Relaxed structures from a DFT study of these cases:
- I in place of one Rh atom in the top plane of the Rh(111) surface
- I in place of one Rh atom 2.2 Å below the Rh(111) surface
- I in place of one Rh atom 4.3 Å below the Rh(111) surface

They can include metastable forms, forms that only their symmetry keeps from distorting, and reference structures, such as a clean host or a free molecule. Many lattices were held, and may come from another functional. Learned potentials proposed many of the starting structures, and made any amorphous part.

A slab (1 I and 53 Rh atoms), relaxed in rev-vdW-DF2 with the first 18 atoms held:
54
Lattice="8.0755 0 0 -4.0377 6.9936 0 0 0 24.5" pbc="T T F"
Rh 1.346 0.777 5.5
Rh 4.038 0.777 5.5
Rh 6.73 0.777 5.5
Rh 0 3.108 5.5
Rh 2.692 3.108 5.5
Rh 5.384 3.108 5.5
Rh -1.346 5.439 5.5
Rh 1.346 5.439 5.5
Rh 4.038 5.439 5.5
Rh 0 0 7.698
Rh 2.692 0 7.698
Rh 5.384 0 7.698
Rh -1.346 2.331 7.698
Rh 1.346 2.331 7.698
Rh 4.038 2.331 7.698
Rh -2.692 4.662 7.698
Rh 0 4.662 7.698
Rh 2.692 4.662 7.698
Rh 0.006 1.554 9.874
Rh 2.69 1.554 9.871
Rh 5.384 1.554 9.897
Rh -1.345 3.886 9.876
Rh 1.346 3.885 9.874
Rh 4.035 3.888 9.871
Rh -2.691 6.216 9.877
Rh -0.001 6.212 9.873
Rh 2.694 6.214 9.873
Rh 1.347 0.777 12.087
Rh 4.044 0.776 12.08
Rh 6.734 0.778 12.07
Rh -0.001 3.108 12.088
Rh 2.696 3.104 12.084
Rh 5.385 3.107 12.075
Rh -1.346 5.439 12.09
Rh 1.345 5.443 12.085
Rh 4.038 5.438 12.087
Rh 5.391 0.008 14.263
Rh 1.348 2.316 14.269
Rh 4.035 2.318 14.262
Rh 6.719 2.34 14.266
Rh -2.701 4.685 14.278
Rh -0.014 4.668 14.273
Rh 2.697 4.666 14.265
Rh -4.014 6.983 14.278
Rh -1.361 6.98 14.268
Rh -0.041 1.591 16.398
Rh 5.38 1.56 16.405
Rh 3.996 3.843 16.406
Rh -1.371 3.891 16.444
Rh 1.352 3.874 16.435
Rh 0.089 6.204 16.441
Rh 2.711 6.218 16.403
Rh 2.665 1.549 16.454
I -2.281 6.233 17.709

A slab (1 I and 53 Rh atoms), relaxed in rev-vdW-DF2 with the first 18 atoms held:
54
Lattice="8.0755 0 0 -4.0377 6.9936 0 0 0 24.5" pbc="T T F"
Rh 1.346 0.777 5.5
Rh 4.038 0.777 5.5
Rh 6.73 0.777 5.5
Rh 0 3.108 5.5
Rh 2.692 3.108 5.5
Rh 5.384 3.108 5.5
Rh -1.346 5.439 5.5
Rh 1.346 5.439 5.5
Rh 4.038 5.439 5.5
Rh 0 0 7.698
Rh 2.692 0 7.698
Rh 5.384 0 7.698
Rh -1.346 2.331 7.698
Rh 1.346 2.331 7.698
Rh 4.038 2.331 7.698
Rh -2.692 4.662 7.698
Rh 0 4.662 7.698
Rh 2.692 4.662 7.698
Rh 0 1.553 9.879
Rh 2.691 1.554 9.874
Rh 5.385 1.554 9.874
Rh -1.341 3.889 9.868
Rh 1.34 3.889 9.868
Rh 4.038 3.886 9.874
Rh -2.693 6.217 9.878
Rh 0 6.211 9.868
Rh 2.693 6.217 9.878
Rh 4.038 0.755 12.05
Rh 2.672 3.12 12.049
Rh 5.403 3.12 12.049
Rh 1.353 0.782 12.096
Rh 6.722 0.782 12.096
Rh 0 3.111 12.091
Rh -1.344 5.439 12.091
Rh 1.344 5.439 12.091
Rh 4.038 5.431 12.096
Rh 0 0.001 14.284
Rh -1.322 2.333 14.285
Rh 1.322 2.333 14.285
Rh -2.679 4.683 14.285
Rh 0 4.663 14.301
Rh 2.679 4.683 14.285
Rh -1.357 6.972 14.285
Rh 1.357 6.972 14.286
I 4.038 2.333 14.509
Rh 0 1.543 16.456
Rh -1.359 3.879 16.452
Rh 1.359 3.879 16.452
Rh -2.702 6.223 16.456
Rh 0 6.232 16.452
Rh 2.702 6.223 16.456
Rh 2.629 1.518 16.594
Rh 5.447 1.518 16.594
Rh 4.038 3.959 16.595

A slab (1 I and 53 Rh atoms), relaxed in rev-vdW-DF2 with the first 18 atoms held:
54
Lattice="8.0755 0 0 -4.0377 6.9936 0 0 0 24.5" pbc="T T F"
Rh 1.346 0.777 5.5
Rh 4.038 0.777 5.5
Rh 6.73 0.777 5.5
Rh 0 3.108 5.5
Rh 2.692 3.108 5.5
Rh 5.384 3.108 5.5
Rh -1.346 5.439 5.5
Rh 1.346 5.439 5.5
Rh 4.038 5.439 5.5
Rh 0 0 7.698
Rh 2.692 0 7.698
Rh 5.384 0 7.698
Rh -1.346 2.331 7.698
Rh 1.346 2.331 7.698
Rh 4.038 2.331 7.698
Rh -2.692 4.662 7.698
Rh 0 4.662 7.698
Rh 2.692 4.662 7.698
Rh -1.346 3.854 9.841
Rh -2.719 6.232 9.841
Rh 0.027 6.232 9.841
Rh -0.002 1.553 9.887
Rh 2.692 1.556 9.894
Rh 5.386 1.553 9.887
Rh 1.347 3.885 9.894
Rh 4.036 3.885 9.894
Rh 2.692 6.219 9.887
Rh 1.328 0.809 12.121
Rh 4.055 0.809 12.121
Rh 6.729 0.777 12.119
Rh 0.019 3.077 12.121
Rh 2.692 3.108 12.122
Rh 5.365 3.077 12.121
I -1.346 5.439 12.127
Rh 1.383 5.439 12.121
Rh 4.001 5.439 12.121
Rh -1.346 2.334 14.316
Rh 1.353 2.335 14.328
Rh 4.031 2.335 14.328
Rh 2.692 4.654 14.328
Rh -4.036 6.992 14.316
Rh 1.343 6.992 14.316
Rh 2.692 0.026 14.404
Rh 0.022 4.649 14.404
Rh 5.361 4.649 14.404
Rh 0 1.554 16.477
Rh 2.692 1.582 16.528
Rh 5.383 1.554 16.477
Rh -1.346 3.871 16.517
Rh 1.37 3.871 16.528
Rh 4.014 3.871 16.528
Rh -2.704 6.223 16.517
Rh 0.012 6.224 16.517
Rh 2.692 6.216 16.477
